Relaxed structures: amorphous SiO2/HfO2 with an oxide layer of 75% Ge and 25% Ho

Each slab has the added oxide between SiO2 below and HfO2 above. Learned potentials melted, quenched and relaxed it. DFT then relaxed only its middle, for up to 12 steps.

A slab (Ge6Hf24Ho2O111Si24), relaxed in r2SCAN:
167
Lattice="10.5 0 0 0 10.5 0 0 0 29" pbc="T T F"
O 4.05 3.231 5.143
O 6.595 4.036 5.215
O 1.349 4.02 5.395
O 7.47 6.649 5.406
O 6.12 1.372 5.552
O 3.249 5.728 5.626
O 5.039 7.69 5.561
Si 5.555 2.891 5.728
O 9.084 4.483 5.814
O 6.96 9.418 5.763
Si 2.902 4.169 5.875
Si 7.578 5.099 5.98
Si 6.583 7.89 6.042
O 8.576 0.774 6.234
Si 0.034 3.964 6.38
Si 3.808 7.034 6.39
Si 7.029 0.372 6.489
O 2.605 8.134 6.5
O 0.534 10.145 6.732
O 0.008 2.388 6.767
Si 9.966 0.881 7.044
O 5.448 2.96 7.334
Si 1.488 8.949 7.385
O 2.979 3.756 7.467
O 6.995 5.216 7.515
O 0.316 5.029 7.571
O 6.71 7.757 7.667
O 4.504 6.445 7.764
O 0.514 7.755 7.941
O 6.599 0.377 8.113
Si 6.077 6.374 8.233
Si 4.164 3.02 8.291
O 2.411 9.719 8.471
O 9.461 0.794 8.574
Si 0.559 6.25 8.582
O 3.743 1.508 8.699
Si 7.98 0.24 9.149
O 9.496 6.005 9.246
Si 2.62 0.549 9.382
O 1.266 1.43 9.438
O 4.887 3.815 9.594
O 8.003 9.191 9.725
O 9.824 3.287 9.794
O 1.604 5.992 9.78
O 6.046 6.234 9.806
Si 9.155 4.736 10.213
Si 5.974 4.732 10.417
Si 0.562 2.457 10.462
O 7.585 4.369 10.484
O 7.875 0.821 10.695
O 1.682 3.588 10.831
O 2.994 0.096 10.895
Si 1.248 5.112 11.132
Si 7.836 9.737 11.289
O 10.138 5.206 11.47
O 2.109 8.215 11.743
O 0.216 1.665 11.833
O 5.382 4.984 11.895
O 6.367 9.64 11.967
Si 2.729 9.66 12.184
O 8.82 9.01 12.312
O 2.018 5.578 12.452
O 4.088 9.218 12.917
Ge 1.919 7.161 13.136
O 9.58 3.412 13.281
Si 5.621 9.115 13.287
Si 10.456 2.04 13.388
Ge 5.931 5.736 13.354
O 1.793 10.232 13.371
O 7.702 5.444 13.46
O 6.18 7.526 13.518
Ho 8.715 7.605 13.872
O 0.4 7.707 13.866
O 9.694 0.831 14.153
O 1.317 2.458 14.189
Ge 8.636 4.274 14.423
O 5.143 4.835 14.522
O 3.028 7.111 14.462
O 5.886 9.969 14.633
Hf 0.582 9.609 14.823
O 9.382 5.633 15.319
O 9.137 9.133 15.331
O 8.165 2.959 15.447
O 3.848 1.984 15.618
Ge 2.229 2.685 15.637
O 2.752 4.372 15.727
Hf 8.814 0.545 16.149
Hf 5.355 0.529 16.285
O 0.42 0.598 16.253
Hf 4.794 4.003 16.306
Hf 2.674 6.424 16.297
O 1.51 8.612 16.329
O 6.137 2.384 16.645
O 6.8 4.771 16.697
Si 9.781 5.618 16.938
O 0.866 5.813 17.02
Si 7.568 3.26 17.087
O 4.382 5.823 17.104
O 7.127 10.367 17.135
O 1.519 2.544 17.244
O 9.185 4.208 17.501
O 8.503 1.964 17.622
O 4.277 10.224 17.617
O 8.879 6.713 17.776
Ge 0.569 1.097 18.027
O 2.997 7.572 18.007
Ge 1.767 8.81 18.081
O 9.624 10.451 18.146
O 4.132 3.453 18.227
Hf 6.867 5.861 18.498
O 1.908 0.022 18.578
O 7.094 3.584 18.769
O 5.925 7.531 18.755
Hf 7.831 0.107 19.174
Ho 1.969 3.805 19.154
O 0.627 8.173 19.179
O 0.306 2.296 19.329
O 5.796 1.101 19.492
Hf 3.968 0.199 19.552
Hf 9.167 3.528 19.556
O 0.131 5.098 19.584
Hf 4.211 6.949 19.604
Hf 9.729 6.989 19.711
Hf 5.236 3.198 19.794
O 5.496 5.24 19.821
O 8.289 8.809 20.023
O 3.233 2.003 20.111
O 2.947 5.426 20.134
O 8.195 5.483 20.077
O 3.399 8.84 20.127
O 8.303 1.766 20.202
O 9.57 7.084 21.748
O 4.326 0.088 21.76
O 9.574 0.089 21.753
O 4.323 3.584 21.76
O 9.572 3.586 21.755
O 4.321 7.083 21.754
O 1.789 7.085 21.943
O 7.041 7.084 21.943
O 1.796 0.087 21.954
O 7.043 0.084 21.95
O 1.793 3.585 21.954
O 7.042 3.583 21.953
Hf 2.91 1.837 22.244
Hf 8.158 1.834 22.237
Hf 2.907 5.337 22.238
Hf 8.157 5.335 22.232
Hf 2.907 8.834 22.235
Hf 8.157 8.834 22.23
Hf 0.32 0.084 23.341
Hf 5.571 0.082 23.345
Hf 0.318 3.585 23.343
Hf 5.571 3.583 23.346
Hf 0.318 7.085 23.335
Hf 5.57 7.082 23.338
O 4.272 1.837 23.724
O 9.521 1.837 23.715
O 4.271 5.338 23.715
O 9.52 5.34 23.711
O 4.273 8.833 23.71
O 9.522 8.836 23.705
O 1.464 1.835 23.768
O 6.715 1.831 23.764
O 1.462 5.338 23.762
O 6.715 5.335 23.76
O 1.464 8.832 23.76
O 6.716 8.83 23.76

A slab (Ge6Hf24Ho2O111Si24), relaxed in r2SCAN:
167
Lattice="10.5 0 0 0 10.5 0 0 0 29" pbc="T T F"
O 5.556 5.339 5.261
O 2.915 6.08 5.288
O 3.831 10.454 5.3
O 4.749 7.971 5.381
O 6.627 9.704 5.404
O 1.243 9.675 5.535
O 7.293 3.114 5.813
Si 4.431 6.442 5.766
O 9.223 9.119 5.803
Si 5.069 9.499 5.84
O 1.045 4.351 5.921
O 0.517 7.113 5.92
Si 2.395 0.167 6.098
O 1.891 1.73 6.153
O 9.864 2.401 6.224
Si 1.555 5.878 6.177
Si 6.113 4.17 6.259
Si 0.204 8.68 6.311
Si 7.862 9.688 6.481
Si 0.844 2.901 6.658
O 4.822 3.277 6.731
Si 8.362 2.306 6.79
O 8.015 0.734 6.969
O 4.457 6.346 7.38
O 5.171 9.845 7.439
O 6.718 4.893 7.598
O 2.683 10.059 7.585
O 7.599 8.615 7.696
O 1.917 5.953 7.758
O 0.293 8.938 7.918
Si 4.509 2.993 8.311
O 8.348 3.036 8.261
O 0.941 3.118 8.271
Si 3.371 5.82 8.443
Si 4.021 10.445 8.421
O 3.85 1.557 8.51
Si 7.117 3.914 8.842
O 3.652 4.265 8.86
O 8.765 6.568 8.954
Si 8.033 8 9.138
O 5.876 2.956 9.165
Si 0.236 9.109 9.511
Si 0.639 3.312 9.848
O 4.227 9.761 9.816
O 0.013 4.802 9.882
O 3.357 6.613 9.912
O 9.162 8.908 9.854
O 0.653 0.027 10.153
O 1.214 8.015 10.166
O 7.554 4.565 10.251
Ge 9.031 5.503 10.326
O 6.869 7.75 10.266
O 9.972 2.291 10.4
O 1.9 3.232 10.814
Si 2.329 7.241 11.018
O 5.466 1.311 11.124
Si 10.34 0.958 11.236
Si 4.662 10.405 11.214
O 9.06 0.098 11.777
Si 6.506 7.974 11.843
O 1.52 6.08 11.872
O 5.561 9.273 11.878
O 3.27 0.169 11.991
O 4.801 4.182 11.977
O 9.174 5.969 12.013
O 2.978 8.15 12.248
Ge 5.492 2.579 12.289
O 5.747 6.671 12.5
O 0.661 1.367 12.555
O 10.39 8.389 12.637
O 7.78 8.421 12.725
Ho 2.416 3.692 12.799
Ge 0.097 6.659 12.807
Si 9.087 9.371 12.847
O 7.039 2.675 13.087
Si 3.079 9.534 13.135
Si 5.012 5.381 13.168
O 4.204 2.186 13.524
O 3.514 5.503 13.776
O 4.431 9.824 14.091
O 1.911 9.857 14.197
O 9.283 10.094 14.283
O 5.821 4.702 14.396
O 0.49 6.122 14.401
Hf 0.508 1.325 14.558
O 1.705 2.851 14.615
Ge 4.536 0.942 14.818
Ge 6.679 3.197 14.759
O 9.321 2.098 15.236
O 6.011 1.676 15.421
O 8.659 7.648 15.714
O 7.605 3.86 16.019
Ho 2.865 5.719 16.032
Hf 9.407 9.399 16.195
O 0.622 0.251 16.293
O 3.65 0.602 16.268
O 10.095 4.361 16.303
Hf 10.037 6.351 16.27
Hf 2.18 9.424 16.281
Si 9.058 3.176 16.411
O 3.432 7.752 16.362
O 0.551 8.235 16.452
O 1.271 6.006 17.439
O 4.176 5.578 17.727
O 4.284 2.758 17.8
O 8.377 9.792 17.791
O 8.856 2.553 17.876
O 9.196 6.226 18.234
O 2.904 9.65 18.157
Hf 4.556 0.796 18.3
Hf 4.456 7.784 18.274
O 5.587 9.49 18.369
Ge 4.72 4.196 18.701
O 6.186 6.968 18.657
O 6.371 1.263 19.066
O 6.435 4.243 19.168
Hf 0.416 5.914 19.258
O 1.067 4.056 19.357
Hf 7.447 9.795 19.442
Hf 7.841 2.611 19.525
O 1.075 0.769 19.604
Hf 7.645 6.13 19.576
O 0.902 7.832 19.605
Hf 1.891 9.452 19.929
O 3.601 0.979 20.029
Hf 1.891 2.481 20.013
O 3.628 8.014 20.037
O 8.65 0.833 20.121
O 3.663 4.068 20.078
O 8.881 4.425 20.1
O 8.295 7.964 20.118
O 0.138 2.606 21.671
O 5.388 2.606 21.669
O 0.139 6.107 21.673
O 5.389 6.108 21.671
O 0.142 9.601 21.676
O 5.389 9.604 21.672
O 2.861 2.614 21.865
O 8.111 2.605 21.863
O 2.86 6.117 21.867
O 8.112 6.109 21.867
O 2.861 9.612 21.866
O 8.113 9.606 21.866
Hf 3.976 0.862 22.153
Hf 9.227 0.857 22.154
Hf 3.976 4.365 22.153
Hf 9.226 4.358 22.154
Hf 3.979 7.863 22.155
Hf 9.23 7.858 22.159
Hf 1.391 2.613 23.255
Hf 6.639 2.606 23.254
Hf 1.391 6.113 23.259
Hf 6.641 6.107 23.256
Hf 1.393 9.611 23.26
Hf 6.642 9.606 23.256
O 0.095 0.863 23.629
O 5.344 0.861 23.628
O 0.095 4.363 23.629
O 5.345 4.361 23.627
O 0.1 7.857 23.634
O 5.349 7.858 23.629
O 2.537 0.864 23.678
O 7.786 0.856 23.678
O 2.537 4.364 23.679
O 7.786 4.355 23.677
O 2.543 7.865 23.686
O 7.791 7.858 23.684

A slab (Ge6Hf24Ho2O111Si24), relaxed in r2SCAN:
167
Lattice="10.5 0 0 0 10.5 0 0 0 29" pbc="T T F"
O 7.792 6.409 5.214
O 9.318 0.576 5.328
O 5.131 6.697 5.322
O 4.4 3.028 5.404
O 6.5 4.325 5.367
O 0.735 9.336 5.352
O 9.634 3.344 5.498
O 1.735 3.892 5.589
O 2.828 7.731 5.611
O 7.236 1.981 5.653
O 10.344 5.91 5.705
Si 6.416 5.857 5.789
Si 8.843 1.992 5.988
Si 5.953 2.95 5.969
O 9.013 8.357 5.968
Si 0.259 4.372 6.109
Si 9.833 9.723 6.064
Si 9.035 6.769 6.17
Si 2.049 9.017 6.209
Si 3.193 3.701 6.317
O 2.794 10.474 6.317
Si 3.943 6.858 6.425
O 3.531 5.275 6.798
O 3.059 2.506 7.44
O 6.294 5.914 7.418
O 9.304 1.963 7.557
O 5.747 2.725 7.558
Si 2.815 0.906 7.669
O 0.318 4.396 7.736
O 8.743 6.346 7.742
O 4.352 7.884 7.661
O 1.593 8.544 7.692
O 9.842 10.011 7.664
Si 10.226 0.905 8.391
O 1.346 0.961 8.36
Si 7.461 5.685 8.52
O 3.918 0.04 8.555
O 7.516 4.09 8.837
Si 4.348 8.988 8.844
Si 6.547 2.768 8.938
O 5.98 9.14 9.021
O 7.13 1.263 9.212
Si 0.682 5.044 9.196
O 0.975 6.636 9.251
Si 1.498 8.179 9.268
O 3.047 8.453 9.812
O 2.045 4.453 9.935
O 7.12 6.385 9.941
Si 6.768 10.29 9.898
O 9.94 0.923 9.969
O 5.398 3.155 9.992
O 9.959 4.602 10.181
O 0.405 8.984 10.211
O 8.194 9.639 10.456
Si 9.753 10.025 10.774
O 5.673 0.043 11
Si 6.428 6.434 11.422
Si 5.234 3.497 11.541
Si 2.206 4.052 11.493
O 5.011 7.193 11.481
Si 9.832 3.884 11.639
O 8.665 2.722 11.692
O 3.628 3.36 11.798
O 0.853 3.246 11.916
O 6.005 4.877 11.889
O 6.015 2.288 12.328
O 10.004 10.307 12.379
O 7.469 7.061 12.514
O 2.22 5.352 12.587
Si 7.565 2.319 12.825
O 9.476 4.952 12.77
Ho 5.337 10.434 12.994
Ho 3.75 7.549 13.108
O 7.74 0.717 13.258
O 3.3 9.626 13.519
Si 9.203 0.112 13.773
O 5.659 8.502 13.856
O 7.651 3.221 14.104
Ge 1.481 5.078 14.185
O 4.952 3.668 14.344
Hf 7.39 7.757 14.38
O 8.949 9.188 14.506
Hf 8.824 4.728 14.694
O 0.264 4.045 14.772
O 1.476 6.737 14.831
O 5.013 0.749 14.903
O 9.805 1.174 14.855
O 6.892 5.827 14.888
O 4.098 6.391 14.945
Ge 5.319 5.169 15.097
O 9.165 6.705 15.128
Hf 2.984 10.36 15.355
O 2.747 1.862 15.481
O 2.611 4.402 15.471
O 1.257 9.51 15.635
Hf 4.879 2.387 15.89
Hf 10.394 8.089 15.898
Ge 9.568 2.013 16.428
O 8.885 3.578 16.352
O 6.805 8.755 16.483
Ge 2.164 3.121 16.732
O 5.444 4.407 16.728
Hf 2.574 6.185 16.663
O 4.144 9.895 16.942
O 6.287 1.399 17.068
Ge 5.877 10.134 17.085
O 0.706 2.263 17.287
O 1.016 7.201 17.41
O 9.345 8.484 17.535
O 3.684 2.492 17.6
O 3.988 7.032 17.594
O 9.025 1.087 17.793
O 2.318 4.567 17.914
O 7.157 6.32 17.955
Ge 6.332 4.862 18.236
O 7.302 3.535 18.61
Hf 7.507 8.152 18.587
O 6.687 10.08 18.732
Hf 7.273 1.628 19.141
Hf 0.316 8.186 19.135
O 0.687 10.07 19.063
O 4.856 5.001 19.298
Hf 0.267 1.416 19.352
Hf 3.755 3.238 19.456
Hf 4.011 6.938 19.53
O 5.68 7.821 19.836
O 5.396 2.262 19.864
O 1.959 2.449 19.884
O 2.135 7.633 19.891
O 8.993 7.879 19.916
O 9.046 2.137 20
O 0.289 1.053 21.582
O 3.787 1.054 21.582
O 7.287 1.055 21.584
O 0.289 6.305 21.574
O 3.79 6.306 21.574
O 7.291 6.306 21.576
O 0.289 3.58 21.772
O 3.786 3.58 21.769
O 7.288 3.582 21.772
O 0.289 8.832 21.772
O 3.794 8.833 21.771
O 7.292 8.835 21.768
Hf 2.037 2.463 22.064
Hf 5.537 2.466 22.061
Hf 9.037 2.465 22.063
Hf 2.041 7.717 22.055
Hf 5.542 7.717 22.055
Hf 9.039 7.717 22.058
Hf 0.29 5.053 23.159
Hf 3.788 5.053 23.157
Hf 7.289 5.054 23.159
Hf 0.29 10.3 23.166
Hf 3.792 10.301 23.165
Hf 7.291 10.301 23.165
O 2.037 1.093 23.54
O 5.534 1.098 23.538
O 9.041 1.096 23.538
O 2.038 6.346 23.527
O 5.539 6.349 23.529
O 9.042 6.347 23.531
O 2.04 3.903 23.589
O 5.537 3.908 23.584
O 9.038 3.906 23.587
O 2.042 9.151 23.585
O 5.544 9.154 23.587
O 9.037 9.152 23.59

A slab (Ge6Hf24Ho2O111Si24), relaxed in r2SCAN:
167
Lattice="10.5 0 0 0 10.5 0 0 0 29" pbc="T T F"
O 3.676 7.601 5.134
O 5.307 5.463 5.349
O 3.082 10.198 5.268
O 2.122 2.226 5.43
O 2.661 4.949 5.424
O 0.123 4.007 5.625
O 5.762 9.239 5.641
Si 3.829 6.07 5.731
Si 4.127 9.036 5.813
O 0.396 0.261 5.859
O 7.866 4.524 5.883
O 7.292 7.121 5.874
O 8.358 9.813 5.938
Si 1.979 0.696 6.006
O 8.884 2.026 5.984
Si 1.704 3.715 5.987
Si 6.698 5.622 6.23
Si 9.169 3.607 6.308
Si 7.172 8.71 6.306
Si 9.377 0.523 6.436
O 3.804 6.419 7.314
O 4.008 9.13 7.429
O 2.336 0.606 7.601
O 1.901 3.538 7.59
O 6.119 5.39 7.782
O 9.402 3.874 7.893
O 7.287 8.563 7.94
O 9.405 0.626 8.063
O 8.967 6.445 8.177
Si 3.455 10.267 8.425
Si 4.685 5.792 8.505
Si 9.754 5.168 8.798
O 0.86 5.498 8.85
O 4.608 0.813 8.948
Si 8.414 7.812 8.851
Si 2.09 4.322 8.959
O 3.672 4.693 9.123
O 9.361 9.006 9.356
Si 8.894 0.088 9.453
O 7.321 0.488 9.63
O 4.716 6.962 9.585
O 2.569 9.613 9.584
Si 5.763 0.323 10.081
O 1.919 3.184 10.078
O 9.338 4.685 10.3
O 5.583 9.232 10.282
O 7.822 7.312 10.382
O 9.803 0.753 10.607
Si 4.78 7.951 10.843
Si 2.493 9.838 11.182
O 2.776 0.958 11.392
Si 2.599 2.598 11.426
O 5.509 1.007 11.522
O 3.456 8.549 11.582
O 1.026 9.593 11.808
O 3.883 3.442 11.911
Ge 9.55 5.21 11.928
Si 7.26 7.014 11.916
O 5.647 7.076 11.889
Si 10.192 10.492 11.981
O 1.405 2.963 12.448
O 7.933 5.578 12.38
O 0.448 5.933 12.445
O 8.927 9.611 12.376
Si 5.324 0.737 13.138
O 10.288 1.035 13.187
O 7.539 7.887 13.274
O 4.121 10.198 13.521
O 6.714 0.007 13.582
Si 0.564 2.363 13.637
Ge 4.373 3.765 13.628
Si 7.902 9.426 13.619
O 9.891 3.565 13.797
O 5.011 2.108 13.912
O 5.668 4.798 14.057
Ho 1.554 6.089 14.334
O 2.452 7.945 14.289
O 2.989 4.493 14.421
Ge 3.827 8.887 14.692
O 1.426 1.915 14.899
O 5.174 7.913 15.062
O 8.6 9.565 15.085
Ge 9.123 3.481 15.425
O 8.535 1.842 15.509
O 10.411 6.687 15.591
O 8.075 4.866 15.689
Ho 5.87 6.077 15.743
Ge 9.146 0.328 16.16
O 3.455 9.811 16.192
Hf 2.405 1.113 16.399
O 10.496 3.73 16.41
Ge 9.015 6.269 16.443
O 3.895 2.34 16.599
O 7.603 7.267 16.62
O 0.283 10.453 16.67
O 5.067 5.191 17.688
O 8.381 0.167 17.758
O 1.775 2.367 17.966
O 9.449 5.561 18.029
O 5.487 7.722 17.952
O 2.182 7.765 17.957
Hf 3.82 3.601 18.115
O 2.084 4.872 18.141
O 5.61 10.229 18.105
Hf 7.237 8.785 18.237
O 2.248 10.38 18.221
O 9.266 8.236 18.286
Hf 0.619 8.984 18.277
Hf 3.91 8.976 18.303
O 5.904 2.801 18.442
O 8.697 2.938 18.439
Hf 0.273 3.789 18.383
Si 7.273 3.294 19.15
Hf 5.483 6.226 19.451
Hf 5.526 1.012 19.625
Hf 8.998 1.038 19.615
O 3.774 2.158 19.638
Hf 2.189 6.301 19.571
Hf 1.974 1.2 19.689
Hf 9.288 6.637 19.714
O 7.313 7.308 19.676
O 0.192 2.238 19.84
O 3.87 7.449 19.808
O 7.192 4.729 19.897
O 0.563 7.565 19.888
O 0.242 10.213 19.908
O 3.889 4.884 20.041
O 7.406 10.054 20.02
O 0.281 5.01 20.081
O 3.91 10.124 20.069
O 7.318 2.083 20.267
O 2.082 0.752 21.706
O 5.582 0.755 21.7
O 9.072 0.754 21.702
O 2.083 6.004 21.71
O 5.586 6.007 21.712
O 9.075 6.005 21.714
O 2.086 3.475 21.899
O 5.583 3.478 21.904
O 9.081 3.479 21.902
O 2.085 8.725 21.902
O 5.587 8.725 21.905
O 9.084 8.725 21.902
Hf 0.334 4.592 22.191
Hf 3.835 4.592 22.193
Hf 7.332 4.595 22.196
Hf 0.333 9.84 22.187
Hf 3.837 9.839 22.186
Hf 7.334 9.841 22.186
Hf 2.084 2.003 23.289
Hf 5.582 2.001 23.289
Hf 9.08 2.004 23.288
Hf 2.085 7.255 23.294
Hf 5.586 7.254 23.298
Hf 9.083 7.255 23.298
O 0.326 0.707 23.659
O 3.836 0.705 23.659
O 7.329 0.708 23.66
O 0.335 3.148 23.711
O 3.831 3.147 23.718
O 7.332 3.15 23.718
O 0.335 5.958 23.666
O 3.834 5.957 23.668
O 7.331 5.958 23.676
O 0.334 8.401 23.716
O 3.835 8.4 23.716
O 7.337 8.403 23.72

A slab (Ge6Hf24Ho2O111Si24), relaxed in r2SCAN:
167
Lattice="10.5 0 0 0 10.5 0 0 0 29" pbc="T T F"
O 2.317 4.683 5.089
O 4.77 3.497 5.282
O 10.159 4.002 5.251
O 4.715 6.122 5.359
O 7.372 3.883 5.641
Si 3.841 4.795 5.681
O 1.594 2.268 5.862
Si 1.159 3.825 5.877
O 6.919 7.622 5.893
O 6.469 1.469 6.114
O 2.811 0.039 6.235
Si 6.066 3.047 6.165
Si 8.874 3.632 6.203
O 8.157 9.908 6.236
Si 5.41 7.195 6.369
O 4.389 8.449 6.437
O 8.982 2.022 6.496
O 9.612 7.793 6.649
Si 7.846 0.887 6.792
Si 8.081 8.376 6.777
Si 2.26 1.358 7.011
Si 3.17 9.232 7.128
O 3.602 4.779 7.28
O 1.856 8.238 7.295
O 1.033 4.197 7.464
O 8.996 4.578 7.525
O 5.712 3.369 7.737
O 3.384 2.216 7.824
Si 0.318 7.854 7.77
O 5.585 6.609 7.884
O 1.217 0.791 8.114
Si 4.162 3.597 8.223
O 7.567 8.204 8.336
O 7.768 0.681 8.377
Si 10.361 4.846 8.378
O 0.245 6.421 8.544
O 3.718 9.927 8.504
O 10.392 9.069 8.746
Si 6.295 7.526 9.068
Si 0.558 10.425 9.324
O 5.527 0.971 9.563
Si 7.087 1.294 9.682
O 7.609 2.838 9.759
O 4.153 3.948 9.769
O 10.118 4.109 9.781
O 5.491 8.727 9.795
Si 4.658 10.111 9.807
O 9.94 0.929 9.885
O 6.69 6.571 10.28
Si 8.814 3.568 10.57
O 1.359 9.945 10.692
O 7.663 0.595 11.051
Si 9.197 1.014 11.321
O 8.126 4.766 11.345
O 4.002 10.376 11.261
Si 4.185 3.928 11.395
Si 6.818 5.694 11.614
O 9.375 2.571 11.72
O 4.503 2.416 11.916
O 5.421 4.913 11.903
O 2.773 4.401 11.957
Si 1.133 10.498 12.225
O 2.081 1.335 12.305
O 10.017 0.175 12.386
Si 3.757 1.054 12.392
O 7.467 6.396 12.937
O 0.01 5.555 12.996
Ho 1.43 4.026 13.464
Ge 8.898 5.456 13.531
O 1.327 9.714 13.647
O 4.076 0.586 13.868
O 4.936 7.213 14.016
O 8.751 3.809 14.142
O 6.03 4.292 14.739
Ge 4.878 5.556 14.724
O 9.908 8.235 14.694
O 3.257 4.931 14.76
Si 0.219 9.624 14.878
O 9.587 0.289 15.128
O 2.015 2.478 15.137
O 8.505 5.992 15.267
Ge 5.581 8.02 15.468
O 7.255 8.539 15.5
Ho 3.205 0.654 15.826
Hf 7.713 3.993 15.818
Ge 8.708 7.633 15.8
O 7.765 2.064 16.052
O 0.962 5.208 16.19
O 1.127 9.645 16.207
O 5.446 6.361 16.273
O 4.833 9.332 16.325
Si 9.004 1.107 16.419
Hf 2.514 3.917 16.387
O 4.158 2.417 16.882
O 10.266 1.964 17.023
O 9.411 7.504 17.413
O 8.836 4.522 17.524
O 8.374 0.135 17.588
O 3.641 4.795 17.848
O 6.292 3.955 17.925
Hf 0.187 5.761 17.934
O 2.314 0.281 18.019
O 1.243 3.768 18.222
O 1.382 7.466 18.165
O 6.745 7.5 18.174
O 4.195 7.562 18.177
Hf 0.649 9.383 18.245
Ge 5.36 2.392 18.307
O 5.12 0.61 18.419
Hf 5.325 5.888 18.418
Hf 5.492 9.139 18.416
Ge 0.336 2.244 18.716
O 10.467 0.565 19.162
Hf 8.008 4.099 19.357
Hf 8.223 7.488 19.549
Hf 8.468 0.44 19.59
O 4.165 2.578 19.639
O 9.363 2.618 19.647
Hf 2.813 4.174 19.64
O 9.328 5.801 19.593
Hf 2.828 7.494 19.631
O 9.464 9.018 19.567
Hf 3.276 0.584 19.672
O 6.872 2.189 19.663
O 4.176 9.265 19.93
O 6.951 9.392 19.948
O 1.674 2.24 20.043
O 6.766 5.696 19.987
O 1.507 5.752 19.982
O 1.681 9.252 20.041
O 4.099 5.792 20.051
O 2.721 0.528 21.687
O 7.972 0.521 21.695
O 2.719 4.029 21.692
O 7.97 4.026 21.695
O 2.715 7.537 21.689
O 7.966 7.526 21.694
O 0.195 0.529 21.882
O 5.446 0.527 21.888
O 0.194 4.03 21.883
O 5.446 4.028 21.889
O 0.19 7.53 21.883
O 5.441 7.528 21.886
Hf 1.311 2.279 22.173
Hf 6.561 2.277 22.181
Hf 1.308 5.781 22.174
Hf 6.558 5.78 22.18
Hf 1.31 9.279 22.171
Hf 6.56 9.277 22.179
Hf 3.974 0.526 23.273
Hf 9.229 0.525 23.275
Hf 3.974 4.027 23.276
Hf 9.226 4.026 23.276
Hf 3.971 7.529 23.274
Hf 9.224 7.528 23.276
O 2.683 2.28 23.644
O 2.679 5.783 23.645
O 7.932 5.78 23.649
O 2.681 9.284 23.645
O 5.123 2.277 23.701
O 7.935 2.279 23.65
O 10.375 2.276 23.696
O 5.12 5.778 23.702
O 10.373 5.778 23.698
O 5.122 9.276 23.701
O 7.932 9.277 23.652
O 10.375 9.278 23.698
